Relaxed surfaces of Mg3Bi2 (P-3m1)

Miller indices refer to the conventional cell with roughly a = 4.7 Å, c = 7.4 Å. A slab's termination, or an adsorbate's site, needn't be the most stable one. Unless it was free, the lattice is the bulk crystal's, which may come from another functional.

A (0001) slab (8 Bi and 12 Mg atoms), relaxed in r2SCAN:
20
Lattice="4.6657 0 0 0 8.0812 0 0 0 29.2734" pbc="T T F"
Mg 0 0.064 8.357
Bi 0 2.769 8.819
Bi 2.333 6.612 8.829
Mg 2.333 1.481 9.974
Mg 0 5.289 10.035
Mg 0 2.636 11.852
Mg 2.333 6.778 11.878
Bi 2.333 1.346 13.01
Bi 0 5.377 12.958
Mg 0 0.042 14.639
Mg 2.333 3.999 14.635
Bi 0 2.694 16.264
Bi 2.333 6.745 16.315
Mg 2.333 1.405 17.422
Mg 0 5.344 17.396
Mg 2.333 6.833 19.239
Mg 0 2.56 19.3
Bi 0 5.51 20.445
Bi 2.333 1.272 20.454
Mg 2.333 3.976 20.916

A (0001) slab (4 Bi and 6 Mg atoms), relaxed in r2SCAN:
10
Lattice="4.6657 0 0 -2.3328 4.0406 0 0 0 27.3614" pbc="T T F"
Mg 0 2.694 7.499
Bi 2.333 1.347 8.218
Mg 0 0 10.001
Bi 0 2.694 11.638
Mg 2.333 1.347 12.724
Mg 0 2.694 14.637
Bi 2.333 1.347 15.724
Mg 0 0 17.36
Bi 0 2.694 19.143
Mg 2.333 1.347 19.862

A (01-11) slab (8 Bi and 12 Mg atoms), relaxed in r2SCAN with the first 10 atoms held:
20
Lattice="4.6657 0 0 -2.3328 8.4372 0 0 0 27.1993" pbc="T T F"
Mg 0 6.67 10.777
Bi 2.333 8.272 11.437
Mg 2.333 1.935 11.826
Bi 0 4.035 12.215
Mg 2.333 5.637 12.875
Mg 0 0.168 14.324
Bi 2.333 1.77 14.985
Mg 0 3.87 15.373
Bi 2.333 5.97 15.762
Mg 0 7.572 16.422
Mg 2.333 4.821 7.526
Bi 0 6.442 7.825
Mg 0 0.067 8.522
Bi 2.333 2.102 8.496
Mg 0 3.642 9.356
Mg 2.333 2.163 17.844
Bi 0 3.703 18.703
Mg 2.333 5.738 18.678
Bi 0 7.801 19.374
Mg 0 0.984 19.673

A (10-11) slab (8 Bi and 12 Mg atoms), relaxed in r2SCAN:
20
Lattice="4.6657 0 0 2.3328 8.4372 0 0 0 28.2434" pbc="T T F"
Bi 2.333 0.15 7.037
Mg 4.666 0.45 8.573
Mg 2.333 2.501 8.758
Mg 4.666 6.638 9.21
Bi 4.666 3.666 10.008
Bi 2.333 7.192 11.005
Mg 4.666 1.602 12.131
Mg 2.333 4.421 12.185
Mg 4.666 7.639 12.602
Bi 2.333 1.886 13.869
Bi 4.666 5.313 14.374
Mg 4.666 7.997 15.641
Mg 4.666 2.778 16.058
Mg 2.333 5.597 16.113
Bi 4.666 0.007 17.238
Bi 2.333 3.533 18.236
Mg 2.333 0.561 19.033
Mg 4.666 4.698 19.486
Mg 2.333 6.749 19.671
Bi 4.666 7.049 21.206

A (01-12) slab (24 Bi and 36 Mg atoms), relaxed in r2SCAN with the first 30 atoms held:
60
Lattice="9.3313 0 0 0 10.962 0 0 0 30.8407" pbc="T T F"
Bi 2.333 8.07 12.379
Bi 6.998 8.07 12.379
Mg 0 9.8 12.485
Mg 4.666 9.8 12.485
Mg 0 5.957 12.69
Mg 4.666 5.957 12.69
Mg 0 2.115 12.896
Mg 4.666 2.115 12.896
Bi 2.333 3.845 13.002
Bi 6.998 3.845 13.002
Bi 0 0.087 15.109
Bi 4.666 0.087 15.109
Mg 2.333 1.816 15.215
Mg 6.998 1.816 15.215
Mg 2.333 8.936 15.42
Mg 6.998 8.936 15.42
Mg 2.333 5.094 15.626
Mg 6.998 5.094 15.626
Bi 0 6.823 15.732
Bi 4.666 6.823 15.732
Bi 2.333 3.066 17.839
Bi 6.998 3.066 17.839
Mg 0 4.795 17.945
Mg 4.666 4.795 17.945
Mg 0 0.953 18.15
Mg 4.666 0.953 18.15
Mg 0 8.073 18.356
Mg 4.666 8.073 18.356
Bi 2.333 9.802 18.462
Bi 6.998 9.802 18.462
Bi 2.285 8.604 7.397
Bi 7.046 8.604 7.397
Mg 0 6.856 7.582
Mg 4.666 7.246 7.874
Mg 0 10.086 7.995
Bi 0 4.762 9.518
Bi 4.666 5.03 9.638
Mg 2.216 6.649 9.835
Mg 7.115 6.649 9.835
Mg 2.444 9.988 10.053
Mg 6.887 9.988 10.053
Bi 0 0.871 10.227
Bi 4.666 0.909 10.224
Mg 2.422 3.003 10.185
Mg 6.909 3.003 10.185
Bi 0 6.04 20.613
Bi 4.666 6.001 20.617
Mg 2.422 3.908 20.656
Mg 6.909 3.908 20.656
Mg 2.444 7.884 20.788
Mg 6.887 7.884 20.788
Mg 2.216 0.262 21.006
Mg 7.115 0.262 21.006
Bi 4.666 1.88 21.202
Bi 0 2.149 21.323
Mg 0 7.786 22.846
Mg 4.666 10.626 22.966
Mg 0 0.054 23.259
Bi 2.285 9.268 23.444
Bi 7.046 9.268 23.444
